Relaxed structures from a DFT study of these cases:
- tetraisopropoxohafnium adsorbed on wurtzite CoO(0001) with 5.7 bridging OH per nm² (a model of cobalt's native oxide)
- the reaction O-H* + Hf(OiPr)4 → O-Hf(OiPr)3* + iPrOH (Hf(OiPr)4 = tetraisopropoxohafnium) on wurtzite CoO(0001) with 5.7 bridging OH per nm² (a model of cobalt's native oxide)
- the reaction Hf(OiPr)4 → Hf(OiPr)3* + OiPr* (Hf(OiPr)4 = tetraisopropoxohafnium) on wurtzite CoO(0001) with 5.7 bridging OH per nm² (a model of cobalt's native oxide)

They can include metastable forms and reference structures, such as a clean host or a free molecule. Learned potentials proposed many of the starting structures, and made any amorphous part.

A slab (C12Co48H44HfO60), relaxed in r2SCAN+rVV10 with the first 40 atoms held:
165
Lattice="12.7368 0 0 -6.3684 11.0304 0 0 0 32.5" pbc="T T F"
H 1.754 0.906 6.001
H 8.122 0.905 6.001
H 0.161 3.662 6
H 6.529 3.664 6.001
H -1.429 6.42 6.001
H 4.937 6.42 6.001
H -3.023 9.176 6.001
H 3.343 9.178 6.001
O 1.616 0.842 6.953
O 7.983 0.842 6.953
O 4.662 0.851 7.036
O 11.029 0.853 7.035
O 0.023 3.598 6.952
O 3.07 3.609 7.035
O 6.391 3.6 6.953
O 9.437 3.61 7.036
O -1.568 6.356 6.953
O 1.477 6.366 7.036
O 4.799 6.357 6.953
O 7.845 6.368 7.035
O -3.161 9.113 6.953
O -0.115 9.124 7.035
O 3.206 9.114 6.953
O 6.253 9.126 7.036
Co -0.131 1.685 7.573
Co 6.238 1.686 7.574
Co -1.722 4.443 7.574
Co 4.645 4.444 7.574
Co -3.314 7.199 7.574
Co 3.053 7.201 7.574
Co -4.906 9.958 7.574
Co 1.46 9.959 7.574
Co 3.228 1.888 7.74
Co 9.595 1.89 7.74
Co 1.635 4.645 7.739
Co 8.002 4.647 7.74
Co 0.044 7.403 7.741
Co 6.411 7.405 7.74
Co -1.55 10.16 7.74
Co 4.818 10.162 7.739
O 6.328 1.762 9.509
O -0.1 1.93 9.529
O 4.752 4.524 9.514
O -1.63 4.6 9.549
O 3.203 7.292 9.497
O -3.221 7.374 9.53
O 1.573 10.021 9.508
O -4.848 10.163 9.514
O 3.223 1.788 9.696
O 9.498 1.904 9.68
O 1.623 4.527 9.707
O 7.951 4.668 9.697
O 0.02 7.293 9.705
O 6.378 7.426 9.701
O -1.546 10.058 9.7
O 4.777 10.179 9.69
Co 7.929 0.84 10.118
Co 1.494 0.986 10.121
Co 6.362 3.611 10.112
Co 4.792 6.368 10.134
Co 3.188 9.133 10.123
Co -3.258 9.228 10.137
Co -1.658 6.429 10.223
Co 11.096 1.006 10.338
Co -0.061 3.728 10.325
Co 1.655 6.389 10.309
Co 4.804 0.867 10.38
Co 3.221 3.625 10.384
Co 9.537 3.744 10.384
Co 7.961 6.512 10.393
Co 0.044 9.138 10.375
Co 6.359 9.273 10.387
O 7.983 0.62 12.01
O 1.394 1.107 12.036
O 6.469 3.377 12.01
O 4.902 6.17 12.035
O 3.27 8.948 12.021
O -3.366 9.32 12.057
O -1.727 6.452 12.171
O 10.971 1.039 12.312
O -0.002 3.886 12.283
O 1.784 6.377 12.269
O 4.826 0.774 12.377
O 3.326 3.524 12.372
O 9.479 3.769 12.355
O 7.933 6.576 12.391
O 0.095 9.066 12.371
O 6.298 9.341 12.381
Co 6.51 1.624 12.821
Co -0.162 2.01 12.793
Co 5.02 4.403 12.814
Co 7.796 4.64 12.814
Co 0.034 7.147 12.751
Co 3.437 7.212 12.828
Co 1.783 9.924 12.848
Co -4.836 10.345 12.813
Co 3.114 1.651 12.867
Co 9.28 1.868 12.875
Co 6.221 7.422 12.858
Co -3.177 7.551 12.86
Co -1.626 9.912 12.85
Co 4.579 10.181 12.862
Co 1.744 4.556 12.975
Co -1.649 4.72 13.106
O 6.408 4.713 14.233
O 2.437 0.367 14.25
O 7.84 1.799 14.271
O -0.133 5.922 14.312
O 4.8 7.501 14.251
O -2.262 8.672 14.254
O 3.16 10.222 14.257
O 0.217 2.176 14.697
H 3.919 5.052 14.752
H 6.286 5.501 14.776
H 4.66 8.265 14.823
H -3.345 10.911 14.841
H 3.009 10.974 14.841
H 0.971 1.591 14.883
H 7.667 2.499 14.908
O 2.014 4.333 14.941
H -1.683 8.326 14.94
H 8.881 3.834 14.967
O -1.834 3.981 14.972
H -3.327 6.228 15.017
H 4.031 2.584 15.085
H -0.512 6.368 15.082
C 3.298 4.573 15.526
Hf 0.131 4.048 15.749
C 9.662 4.173 15.656
C 3.937 3.261 15.941
C 9.393 5.64 15.944
H 4.937 3.432 16.344
H 8.403 5.761 16.39
H 2.673 6.456 16.367
H 9.785 2.266 16.649
H -2.597 6.051 16.622
H 11.893 0.738 16.673
H 3.321 2.771 16.697
C 3.183 5.544 16.683
H 1.564 1.219 16.928
C 9.624 3.315 16.906
O -0.238 5.559 16.97
H 4.176 5.81 17.051
O 0.509 2.94 17.317
H -1.432 7.916 17.328
H 8.659 3.408 17.41
H 2.617 5.089 17.498
H 10.407 3.619 17.607
C -0.386 0.734 17.663
C 0.851 1.62 17.67
H 0.305 8.045 17.666
H 6.24 10.736 17.927
C -0.644 7.654 18.04
C -0.544 6.144 18.21
H 11.623 1.107 18.389
H -1.526 5.764 18.541
C 1.533 1.632 19.029
H 2.402 2.292 19.016
H 1.443 6.239 19.048
H -0.872 8.146 18.988
H 1.861 0.63 19.313
H 0.622 4.684 19.279
C 0.484 5.765 19.266
H 0.838 1.999 19.789
H 0.157 6.095 20.254

A slab (C12Co48H44HfO60), relaxed in r2SCAN+rVV10 with the first 40 atoms held:
165
Lattice="12.7368 0 0 -6.3684 11.0304 0 0 0 32.5" pbc="T T F"
H 1.754 0.906 6.001
H 8.122 0.905 6.001
H 0.161 3.662 6
H 6.529 3.664 6.001
H -1.429 6.42 6.001
H 4.937 6.42 6.001
H -3.023 9.176 6.001
H 3.343 9.178 6.001
O 1.616 0.842 6.953
O 7.983 0.842 6.953
O 4.662 0.851 7.036
O 11.029 0.853 7.035
O 0.023 3.598 6.952
O 3.07 3.609 7.035
O 6.391 3.6 6.953
O 9.437 3.61 7.036
O -1.568 6.356 6.953
O 1.477 6.366 7.036
O 4.799 6.357 6.953
O 7.845 6.368 7.035
O -3.161 9.113 6.953
O -0.115 9.124 7.035
O 3.206 9.114 6.953
O 6.253 9.126 7.036
Co -0.131 1.685 7.573
Co 6.238 1.686 7.574
Co -1.722 4.443 7.574
Co 4.645 4.444 7.574
Co -3.314 7.199 7.574
Co 3.053 7.201 7.574
Co -4.906 9.958 7.574
Co 1.46 9.959 7.574
Co 3.228 1.888 7.74
Co 9.595 1.89 7.74
Co 1.635 4.645 7.739
Co 8.002 4.647 7.74
Co 0.044 7.403 7.741
Co 6.411 7.405 7.74
Co -1.55 10.16 7.74
Co 4.818 10.162 7.739
O 6.35 1.78 9.513
O -0.035 1.861 9.535
O 4.775 4.546 9.505
O -1.661 4.647 9.517
O 3.147 7.282 9.515
O -3.264 7.418 9.513
O 1.553 10.049 9.512
O -4.877 10.186 9.52
O 3.251 1.807 9.705
O 9.558 1.919 9.699
O 1.629 4.557 9.7
O 7.957 4.67 9.702
O 0.053 7.307 9.707
O 6.359 7.425 9.692
O -1.55 10.067 9.699
O 4.725 10.179 9.688
Co 7.96 0.87 10.111
Co 6.365 3.624 10.143
Co -0.072 3.718 10.144
Co 4.763 6.391 10.125
Co -1.669 6.497 10.141
Co 3.147 9.126 10.143
Co -3.277 9.267 10.14
Co 1.565 0.972 10.23
Co 4.829 0.874 10.393
Co 11.138 0.989 10.374
Co 3.241 3.655 10.361
Co 9.543 3.763 10.393
Co 1.635 6.386 10.41
Co 7.946 6.521 10.383
Co 0.033 9.147 10.389
Co 6.32 9.277 10.354
O 8.072 0.668 12.008
O 6.442 3.427 12.047
O 4.838 6.211 12.025
O 3.2 8.91 12.042
O -0.163 3.773 12.078
O -1.772 6.583 12.059
O -3.386 9.382 12.053
O 1.638 1.085 12.172
O 3.294 3.647 12.338
O 6.224 9.314 12.331
O 4.924 0.759 12.38
O 11.107 1.014 12.367
O 9.508 3.817 12.391
O 1.685 6.291 12.416
O 7.892 6.583 12.374
O 0.067 9.057 12.389
Co 6.609 1.665 12.834
Co 0.004 1.959 12.763
Co 4.981 4.481 12.845
Co -3.249 7.592 12.83
Co 1.734 9.952 12.833
Co 9.416 1.891 12.857
Co 1.561 4.385 12.868
Co 7.79 4.666 12.859
Co -1.62 4.808 12.852
Co -0.035 7.165 12.87
Co 3.364 7.184 12.878
Co 6.176 7.421 12.866
Co -1.661 9.916 12.883
Co 4.535 10.14 12.895
Co -4.919 10.296 12.852
Co 3.332 1.781 12.957
O 8.01 1.97 14.24
O 6.368 4.794 14.234
O -0.668 5.89 14.242
O 3.084 10.245 14.239
O 1.026 2.932 14.287
O 4.762 7.479 14.266
O -2.335 8.635 14.253
H 5.496 2.394 14.633
O -4.562 10.712 14.702
H 7.905 2.723 14.834
H 0.259 3.239 14.795
H 6.236 5.552 14.817
H 2.958 11.003 14.822
O 3.535 1.874 14.914
H -1.759 8.155 14.858
H 4.66 8.196 14.902
H -0.132 5.58 14.978
H -3.889 10.095 15.025
H -0.989 10.962 15.04
C 4.855 1.996 15.444
C 5.394 0.643 15.874
O -0.301 1.341 15.895
Hf 1.718 1.503 15.979
H 1.699 4.961 16.036
H 9.814 1.387 16.106
H 4.641 10.089 16.063
H 6.424 0.729 16.226
H 4.501 3.964 16.23
C 4.907 3.01 16.569
H -0.642 4.193 16.597
H 4.77 0.235 16.672
H 5.942 3.165 16.882
H 6.211 9.927 16.874
C 5.218 10.375 16.947
C 11.704 0.863 17.009
O 1.763 3.175 17.032
C 1.463 4.533 17.036
C 10.344 1.543 17.051
H -4.3 8.766 17.116
H 10.458 2.62 17.187
C -0.024 4.735 17.319
H -0.302 5.792 17.298
O 2.224 0.355 17.438
H 4.322 2.671 17.426
H -2.603 9.198 17.376
H 4.715 9.978 17.833
H -0.499 1.125 17.94
H 9.727 1.155 17.865
H 3.373 5.131 17.857
C -3.576 9.1 17.863
C 2.312 5.269 18.065
H 2.094 6.339 18.061
H -0.26 4.334 18.308
C -3.999 10.437 18.457
H -3.5 8.334 18.637
H -4.98 10.309 18.942
H 4.349 0.028 19.046
H 2.104 4.871 19.061
C -3.01 10.945 19.495
H 3.041 0.887 19.873
H -2.931 10.25 20.333

A slab (C12Co48H44HfO60), relaxed in r2SCAN+rVV10 with the first 40 atoms held:
165
Lattice="12.7368 0 0 -6.3684 11.0304 0 0 0 32.5" pbc="T T F"
H 1.754 0.906 6.001
H 8.122 0.905 6.001
H 0.161 3.662 6
H 6.529 3.664 6.001
H -1.429 6.42 6.001
H 4.937 6.42 6.001
H -3.023 9.176 6.001
H 3.343 9.178 6.001
O 1.616 0.842 6.953
O 7.983 0.842 6.953
O 4.662 0.851 7.036
O 11.029 0.853 7.035
O 0.023 3.598 6.952
O 3.07 3.609 7.035
O 6.391 3.6 6.953
O 9.437 3.61 7.036
O -1.568 6.356 6.953
O 1.477 6.366 7.036
O 4.799 6.357 6.953
O 7.845 6.368 7.035
O -3.161 9.113 6.953
O -0.115 9.124 7.035
O 3.206 9.114 6.953
O 6.253 9.126 7.036
Co -0.131 1.685 7.573
Co 6.238 1.686 7.574
Co -1.722 4.443 7.574
Co 4.645 4.444 7.574
Co -3.314 7.199 7.574
Co 3.053 7.201 7.574
Co -4.906 9.958 7.574
Co 1.46 9.959 7.574
Co 3.228 1.888 7.74
Co 9.595 1.89 7.74
Co 1.635 4.645 7.739
Co 8.002 4.647 7.74
Co 0.044 7.403 7.741
Co 6.411 7.405 7.74
Co -1.55 10.16 7.74
Co 4.818 10.162 7.739
O 6.383 1.775 9.501
O -0.096 1.89 9.528
O 4.75 4.547 9.503
O -1.686 4.65 9.519
O 3.164 7.309 9.51
O -3.225 7.413 9.54
O 1.584 10.046 9.514
O -4.844 10.147 9.512
O 3.251 1.807 9.698
O 9.547 1.91 9.699
O 1.616 4.538 9.694
O 7.948 4.682 9.694
O 0.027 7.288 9.709
O 6.373 7.438 9.693
O -1.56 10.035 9.699
O 4.775 10.193 9.705
Co 1.525 0.963 10.088
Co 6.358 3.63 10.097
Co 4.776 6.4 10.105
Co 7.972 0.856 10.155
Co -0.108 3.744 10.167
Co -1.67 6.461 10.248
Co 3.19 9.15 10.164
Co -3.272 9.248 10.232
Co 4.85 0.859 10.32
Co 11.107 0.993 10.414
Co 3.224 3.658 10.36
Co 9.528 3.759 10.394
Co 1.639 6.384 10.355
Co 7.962 6.531 10.384
Co 0.053 9.139 10.36
Co 6.357 9.281 10.405
O 1.485 1.09 12.004
O 6.405 3.413 11.994
O 4.902 6.18 11.996
O 8.081 0.67 12.057
O -0.146 3.864 12.1
O 3.321 8.955 12.061
O -1.723 6.461 12.185
O -3.402 9.435 12.159
O 4.959 0.742 12.298
O 1.775 6.27 12.335
O 0.156 9.06 12.348
O 11.055 1.061 12.439
O 3.273 3.596 12.363
O 9.471 3.816 12.359
O 7.934 6.598 12.38
O 6.348 9.324 12.381
Co -0.057 2.03 12.614
Co 3.271 1.676 12.659
Co 6.574 1.673 12.811
Co 4.966 4.445 12.83
Co 7.753 4.653 12.783
Co 0.056 7.156 12.808
Co 3.421 7.182 12.805
Co 6.214 7.416 12.844
Co -3.174 7.601 12.832
Co -1.578 9.904 12.843
Co 1.56 4.403 12.887
Co 1.823 9.952 12.86
Co 9.349 1.936 12.955
Co 4.671 10.146 13.025
Co -4.883 10.433 13.044
Co -1.635 4.726 13.15
O 2.713 0.668 14.229
O 6.354 4.706 14.232
O 4.77 7.376 14.248
O -2.128 8.6 14.216
O 7.849 2.057 14.261
O 0.92 2.754 14.292
O -0.315 6.011 14.319
O 3.161 10.222 14.293
H 1.679 2.143 14.448
H 9.055 5.327 14.435
H 7.636 2.864 14.747
H -1.471 8.102 14.718
H 3.375 0.326 14.838
H 6.21 5.49 14.776
O 6.321 10.925 14.787
O -1.706 3.545 14.909
H 0.351 5.7 14.941
H 4.609 8.077 14.889
H 6.559 8.899 14.899
H 3.114 10.927 14.953
C 9.527 5.419 15.42
H -2.442 6.191 15.372
Hf -0.67 1.773 15.466
H -3.964 9.624 15.518
C 6.589 9.747 15.599
C 10.115 4.099 15.884
H 9.304 3.374 16.009
H 8.738 5.74 16.104
C -4.767 9.773 16.239
H 7.86 0.548 16.266
H 1.659 4.254 16.292
H 4.523 9.615 16.258
O 10.456 1.183 16.412
C 5.531 9.523 16.662
H 2.46 1.957 16.757
H -4.616 10.716 16.769
O 0.43 2.015 17.025
H -4.702 8.959 16.965
H -1.115 5.05 17.079
H 5.659 8.525 17.091
H 2.351 10.241 17.064
C 8.369 0.239 17.181
C -1.926 4.332 17.217
C 1.86 3.936 17.317
C 1.725 2.426 17.43
C 9.531 1.171 17.485
H 5.644 10.255 17.462
H 9.127 2.188 17.589
H -1.509 3.42 17.643
H 2.871 4.251 17.583
H -2.634 4.749 17.939
H 7.65 0.26 18.003
H 1.153 4.429 17.987
C 10.221 0.813 18.795
C 1.963 1.937 18.848
H 4.092 10.78 18.833
H 1.847 0.854 18.906
H 11.145 1.381 18.912
H 2.968 2.2 19.185
H 1.238 2.397 19.524
H 9.562 1.04 19.636

A slab (C12Co48H44HfO60), relaxed in r2SCAN+rVV10 with the first 40 atoms held:
165
Lattice="12.7368 0 0 -6.3684 11.0304 0 0 0 32.5" pbc="T T F"
H 1.754 0.906 6.001
H 8.122 0.905 6.001
H 0.161 3.662 6
H 6.529 3.664 6.001
H -1.429 6.42 6.001
H 4.937 6.42 6.001
H -3.023 9.176 6.001
H 3.343 9.178 6.001
O 1.616 0.842 6.953
O 7.983 0.842 6.953
O 4.662 0.851 7.036
O 11.029 0.853 7.035
O 0.023 3.598 6.952
O 3.07 3.609 7.035
O 6.391 3.6 6.953
O 9.437 3.61 7.036
O -1.568 6.356 6.953
O 1.477 6.366 7.036
O 4.799 6.357 6.953
O 7.845 6.368 7.035
O -3.161 9.113 6.953
O -0.115 9.124 7.035
O 3.206 9.114 6.953
O 6.253 9.126 7.036
Co -0.131 1.685 7.573
Co 6.238 1.686 7.574
Co -1.722 4.443 7.574
Co 4.645 4.444 7.574
Co -3.314 7.199 7.574
Co 3.053 7.201 7.574
Co -4.906 9.958 7.574
Co 1.46 9.959 7.574
Co 3.228 1.888 7.74
Co 9.595 1.89 7.74
Co 1.635 4.645 7.739
Co 8.002 4.647 7.74
Co 0.044 7.403 7.741
Co 6.411 7.405 7.74
Co -1.55 10.16 7.74
Co 4.818 10.162 7.739
O -0.053 1.828 9.512
O 6.334 1.841 9.509
O -1.655 4.581 9.526
O 4.701 4.585 9.525
O -3.23 7.33 9.522
O 3.162 7.373 9.504
O -4.82 10.091 9.516
O 1.534 10.105 9.52
O 3.212 1.868 9.703
O 9.573 1.876 9.698
O 1.611 4.616 9.706
O 7.993 4.611 9.708
O -0.004 7.385 9.695
O 6.396 7.369 9.704
O -1.569 10.119 9.697
O 4.818 10.13 9.695
Co 1.556 0.915 10.1
Co 7.937 0.925 10.139
Co -0.052 3.672 10.129
Co 6.329 3.692 10.117
Co 4.746 6.437 10.137
Co -3.214 9.177 10.132
Co 3.156 9.221 10.127
Co -1.63 6.42 10.166
Co 1.606 6.488 10.328
Co 4.803 0.932 10.36
Co 11.14 0.939 10.387
Co 3.181 3.694 10.416
Co 7.971 6.446 10.414
Co 0.007 9.214 10.422
Co 6.384 9.204 10.412
Co 9.56 3.694 10.456
O 1.56 0.853 12.021
O 6.278 3.622 12.035
O 3.153 9.172 12.045
O 7.934 0.881 12.056
O -0.023 3.577 12.057
O -1.613 6.342 12.089
O 4.723 6.363 12.058
O -3.222 9.103 12.056
O 4.788 0.884 12.331
O 11.103 0.898 12.349
O 1.607 6.537 12.29
O 3.116 3.656 12.447
O 9.561 3.683 12.44
O 7.953 6.416 12.395
O 0.002 9.206 12.403
O 6.374 9.179 12.391
Co 0.012 1.778 12.736
Co 6.404 1.841 12.732
Co 3.25 7.403 12.749
Co -4.716 10.098 12.741
Co 1.439 4.648 12.798
Co 4.794 4.594 12.788
Co -3.127 7.325 12.77
Co 1.648 10.139 12.769
Co 3.098 1.737 12.91
Co -1.505 4.578 12.852
Co 7.804 4.52 13.025
Co 6.232 7.282 13.042
Co -1.729 10.037 13.037
Co 4.653 10.061 13.047
Co 9.43 1.779 13.12
Co -0.108 7.312 13.055
O 7.69 2.635 14.078
O -0.027 5.416 14.063
O 6.157 5.387 14.114
O -1.778 8.155 14.108
O 4.599 8.171 14.102
O 3 10.928 14.126
O -3.371 10.957 14.108
O 1.124 2.147 14.382
H 1.449 1.251 14.582
H 2.594 4.349 14.882
H 7.544 2.615 15.027
H 0.161 5.199 14.99
H -3.519 10.821 15.05
H 9.317 4 15.13
H 6.073 5.354 15.07
H -1.866 8.084 15.062
H 4.463 8.126 15.051
H 2.91 10.879 15.081
O -1.69 2.977 15.442
H 7.023 9.038 15.546
H -1.785 5.664 15.843
H 2.122 6.55 15.909
C 9.97 3.745 15.977
C 2.522 4.429 15.985
H 3.839 6.137 16.041
H 4.75 10.124 16.034
Hf 0.059 2.483 16.244
H 4.535 3.658 16.227
O 0.575 0.533 16.3
H 3.273 2.423 16.267
O 1.209 4.104 16.378
C 2.834 5.864 16.376
H 8.89 1.954 16.514
C 3.52 3.444 16.575
C -2.279 5.048 16.597
C 7.299 9.222 16.591
H -4.354 9.357 16.641
C 9.184 2.903 16.971
H -3.125 5.613 17
C 5.067 10.274 17.072
C 6.578 10.464 17.099
H 7.041 8.34 17.182
H 8.285 3.428 17.308
H -1.577 4.853 17.412
H 10.934 0.131 17.468
H 2.773 5.983 17.461
H 3.503 3.493 17.667
H 4.758 9.411 17.668
H 9.802 2.68 17.844
H -5.85 10.656 18.139
O -0.364 2.543 18.152
H 0.578 3.99 19.231
H 1.886 1.876 19.352
C 0.062 3.03 19.398
H -1.834 3.973 19.829
C 1.046 2.054 20.027
H 0.553 1.099 20.22
C -1.144 3.267 20.293
H 11.061 2.325 20.457
H 1.436 2.441 20.971
H -0.841 3.667 21.263

A slab (C12Co48H44HfO60), relaxed in r2SCAN+rVV10 with the first 40 atoms held:
165
Lattice="12.7368 0 0 -6.3684 11.0304 0 0 0 32.5" pbc="T T F"
H 1.754 0.906 6.001
H 8.122 0.905 6.001
H 0.161 3.662 6
H 6.529 3.664 6.001
H -1.429 6.42 6.001
H 4.937 6.42 6.001
H -3.023 9.176 6.001
H 3.343 9.178 6.001
O 1.616 0.842 6.953
O 7.983 0.842 6.953
O 4.662 0.851 7.036
O 11.029 0.853 7.035
O 0.023 3.598 6.952
O 3.07 3.609 7.035
O 6.391 3.6 6.953
O 9.437 3.61 7.036
O -1.568 6.356 6.953
O 1.477 6.366 7.036
O 4.799 6.357 6.953
O 7.845 6.368 7.035
O -3.161 9.113 6.953
O -0.115 9.124 7.035
O 3.206 9.114 6.953
O 6.253 9.126 7.036
Co -0.131 1.685 7.573
Co 6.238 1.686 7.574
Co -1.722 4.443 7.574
Co 4.645 4.444 7.574
Co -3.314 7.199 7.574
Co 3.053 7.201 7.574
Co -4.906 9.958 7.574
Co 1.46 9.959 7.574
Co 3.228 1.888 7.74
Co 9.595 1.89 7.74
Co 1.635 4.645 7.739
Co 8.002 4.647 7.74
Co 0.044 7.403 7.741
Co 6.411 7.405 7.74
Co -1.55 10.16 7.74
Co 4.818 10.162 7.739
O 6.396 1.887 9.485
O 4.763 4.524 9.528
O -1.653 4.598 9.512
O 3.2 7.284 9.509
O -3.18 7.459 9.501
O -4.908 10.138 9.535
O 1.509 10.075 9.509
O -0.035 1.836 9.55
O 3.146 1.781 9.698
O 9.574 1.932 9.701
O 1.636 4.53 9.698
O 7.999 4.678 9.709
O 0.082 7.354 9.699
O 6.361 7.388 9.717
O -1.561 10.092 9.68
O 4.712 10.187 9.686
Co 7.96 0.903 10.098
Co -1.598 6.447 10.067
Co 3.114 9.146 10.097
Co -3.272 9.312 10.15
Co 4.836 0.944 10.239
Co -0.06 3.688 10.18
Co 6.389 3.691 10.224
Co 4.767 6.351 10.21
Co 8.011 6.531 10.153
Co 1.509 0.908 10.314
Co 1.659 6.381 10.342
Co 11.133 0.996 10.414
Co 3.235 3.615 10.39
Co 0.001 9.189 10.423
Co 6.274 9.246 10.379
Co 9.55 3.758 10.467
O 8.051 0.702 11.987
O -1.765 6.528 11.966
O 3.057 8.936 11.99
O 4.999 0.905 12.148
O 6.573 3.609 12.113
O -0.195 3.74 12.103
O 4.761 6.179 12.114
O -3.32 9.3 12.067
O 1.512 0.839 12.291
O 1.597 6.234 12.316
O 6.085 9.263 12.327
O 11.085 1.042 12.419
O 3.298 3.499 12.379
O 9.492 3.838 12.434
O -0.076 9.101 12.428
Co -3.295 7.457 12.561
Co 6.588 1.788 12.755
Co 1.564 4.34 12.833
Co -0.076 7.193 12.804
Co 3.196 7.188 12.801
Co 1.617 9.988 12.821
Co 4.41 10.154 12.823
Co 3.276 1.578 12.879
Co 9.362 1.914 12.871
Co 0.017 1.959 12.894
Co 4.959 4.424 12.913
Co -1.637 4.801 12.919
Co -4.941 10.01 12.917
Co -1.72 10.097 12.963
Co 5.928 7.434 13.116
O 7.765 6.822 13.327
Co 7.862 4.661 13.369
O 7.886 1.906 14.242
O 1.017 3.056 14.246
O -0.612 5.94 14.233
O 2.986 10.243 14.23
O 3.737 0.231 14.25
O 4.347 7.569 14.31
O 6.18 4.619 14.421
O -2.535 8.022 14.353
H -1.834 7.397 14.612
H 0.034 5.526 14.816
H 4.116 8.369 14.799
H -3.248 10.768 14.801
H 2.838 11.014 14.791
H 7.71 2.58 14.91
H 1.643 2.699 14.884
H -1.447 3.678 14.926
O -4.917 9.416 14.857
O 9.081 5.351 15.029
H 1.107 0.388 15.133
H 6.11 5.33 15.078
H 5.286 10.284 15.067
H 9.847 2.661 15.191
Hf 8.389 7.346 15.363
C 10.498 3.418 15.635
C -5.398 10.482 15.702
C 5.861 10.336 15.994
C 9.711 4.636 16.099
O 6.643 6.887 16.179
H 4.399 5.363 16.252
H 10.998 2.961 16.494
H -0.751 7.453 16.507
H 11.864 0.164 16.563
H -2.302 5.321 16.558
H 5.671 9.427 16.566
H 7.92 3.588 16.721
H -3.521 10.685 16.787
H 4.898 7.641 16.913
H -1.261 9.097 16.911
O -3.397 7.537 17.046
C -4.591 10.583 16.983
C 8.687 4.24 17.152
C 4.913 5.538 17.198
C 5.643 6.875 17.173
C -1.076 8.102 17.323
H 5.614 4.719 17.374
H 8.186 5.124 17.545
H 1.451 0.42 17.561
H -4.731 9.688 17.589
H 9.162 3.708 17.979
H 4.169 5.533 17.997
C -2.345 7.568 17.973
H -0.266 8.17 18.052
H -2.16 6.534 18.309
C 6.234 7.211 18.534
H 6.755 8.168 18.506
H 6.952 6.448 18.84
H -2.837 9.442 18.937
C -2.733 8.387 19.197
H 5.446 7.268 19.288
H -3.68 8.034 19.608
H -1.967 8.3 19.97

A slab (C9Co48H36HfO59), relaxed in r2SCAN+rVV10 with the first 40 atoms held:
153
Lattice="12.7368 0 0 -6.3684 11.0304 0 0 0 32.5" pbc="T T F"
H 1.754 0.906 6.001
H 8.122 0.905 6.001
H 0.161 3.662 6
H 6.529 3.664 6.001
H -1.429 6.42 6.001
H 4.937 6.42 6.001
H -3.023 9.176 6.001
H 3.343 9.178 6.001
O 1.616 0.842 6.953
O 7.983 0.842 6.953
O 4.662 0.851 7.036
O 11.029 0.853 7.035
O 0.023 3.598 6.952
O 3.07 3.609 7.035
O 6.391 3.6 6.953
O 9.437 3.61 7.036
O -1.568 6.356 6.953
O 1.477 6.366 7.036
O 4.799 6.357 6.953
O 7.845 6.368 7.035
O -3.161 9.113 6.953
O -0.115 9.124 7.035
O 3.206 9.114 6.953
O 6.253 9.126 7.036
Co -0.131 1.685 7.573
Co 6.238 1.686 7.574
Co -1.722 4.443 7.574
Co 4.645 4.444 7.574
Co -3.314 7.199 7.574
Co 3.053 7.201 7.574
Co -4.906 9.958 7.574
Co 1.46 9.959 7.574
Co 3.228 1.888 7.74
Co 9.595 1.89 7.74
Co 1.635 4.645 7.739
Co 8.002 4.647 7.74
Co 0.044 7.403 7.741
Co 6.411 7.405 7.74
Co -1.55 10.16 7.74
Co 4.818 10.162 7.739
O 6.323 1.767 9.511
O -0.1 1.93 9.533
O 4.747 4.543 9.509
O -1.63 4.607 9.546
O 3.198 7.304 9.497
O -3.222 7.385 9.53
O 1.56 10.028 9.51
O -4.84 10.175 9.515
O 3.227 1.788 9.696
O 9.494 1.898 9.678
O 1.609 4.542 9.712
O 7.93 4.677 9.69
O 0.019 7.3 9.701
O 6.38 7.44 9.701
O -1.544 10.056 9.704
O 4.78 10.189 9.69
Co 7.919 0.844 10.128
Co 1.495 0.996 10.131
Co 6.346 3.617 10.115
Co 4.79 6.386 10.131
Co 3.183 9.15 10.11
Co -1.656 6.441 10.218
Co -3.256 9.237 10.154
Co 11.092 1.012 10.345
Co -0.068 3.729 10.328
Co 9.523 3.749 10.345
Co 1.648 6.409 10.32
Co 4.805 0.863 10.388
Co 3.215 3.633 10.358
Co 7.962 6.52 10.387
Co 0.042 9.133 10.398
Co 6.365 9.288 10.385
O 7.986 0.629 12.022
O 6.433 3.384 12.013
O 4.916 6.187 12.031
O 3.281 8.975 12.007
O 1.411 1.129 12.052
O -3.364 9.333 12.078
O -1.718 6.465 12.159
O 10.972 1.054 12.324
O 3.325 3.54 12.341
O 9.436 3.781 12.305
O -0.023 3.854 12.297
O 1.789 6.41 12.279
O 4.832 0.763 12.387
O 7.935 6.579 12.385
O 0.11 9.042 12.39
O 6.319 9.374 12.379
Co 6.509 1.634 12.825
Co -0.152 1.981 12.824
Co 4.997 4.424 12.825
Co 7.764 4.648 12.799
Co 3.452 7.243 12.804
Co 6.238 7.452 12.84
Co 1.785 9.926 12.849
Co -4.815 10.375 12.834
Co 3.141 1.678 12.874
Co 9.281 1.892 12.882
Co 1.743 4.577 12.919
Co 0.028 7.124 12.886
Co -3.174 7.548 12.856
Co -1.61 9.894 12.866
Co 4.589 10.194 12.859
Co -1.704 4.732 13.038
O 6.383 4.721 14.238
O 4.823 7.558 14.224
O -2.199 8.599 14.244
O 2.454 0.423 14.272
O 7.843 1.856 14.267
O -0.175 5.884 14.343
O 3.17 10.224 14.258
H 3.905 5.173 14.744
O 0.219 2.227 14.766
H 6.271 5.514 14.777
H -1.574 8.143 14.82
H 4.674 8.335 14.776
H 3.025 10.978 14.842
H 1.03 1.716 14.932
H 7.677 2.583 14.875
O -1.985 3.917 14.878
O 2.068 4.269 14.879
H -3.327 10.988 14.878
H 8.727 4.127 14.997
H -3.063 6.367 15.28
Hf 0.038 4.237 15.358
C 3.164 4.923 15.522
H 2.257 6.885 15.453
C 9.598 4.236 15.657
H 4.112 3.043 15.974
C -3.116 5.68 16.13
C 2.734 6.223 16.18
H 9.488 2.226 16.425
C 3.805 3.952 16.494
H 3.602 6.739 16.592
H 8.712 5.908 16.692
C 9.481 3.249 16.804
H -2.254 5.869 16.774
H 4.686 4.396 16.962
H 2.022 6.029 16.986
H 3.089 3.683 17.276
O 0.066 4.469 17.26
H 8.555 3.41 17.361
H 10.323 3.372 17.489
C 0.308 4.562 18.643
H 1.007 2.525 18.771
H 1.314 4.987 18.779
H -0.671 6.479 18.8
H -0.71 2.729 19.144
H -1.711 5.098 19.186
C 0.28 3.174 19.261
C -0.701 5.502 19.283
H 0.516 3.219 20.326
H -0.483 5.633 20.345
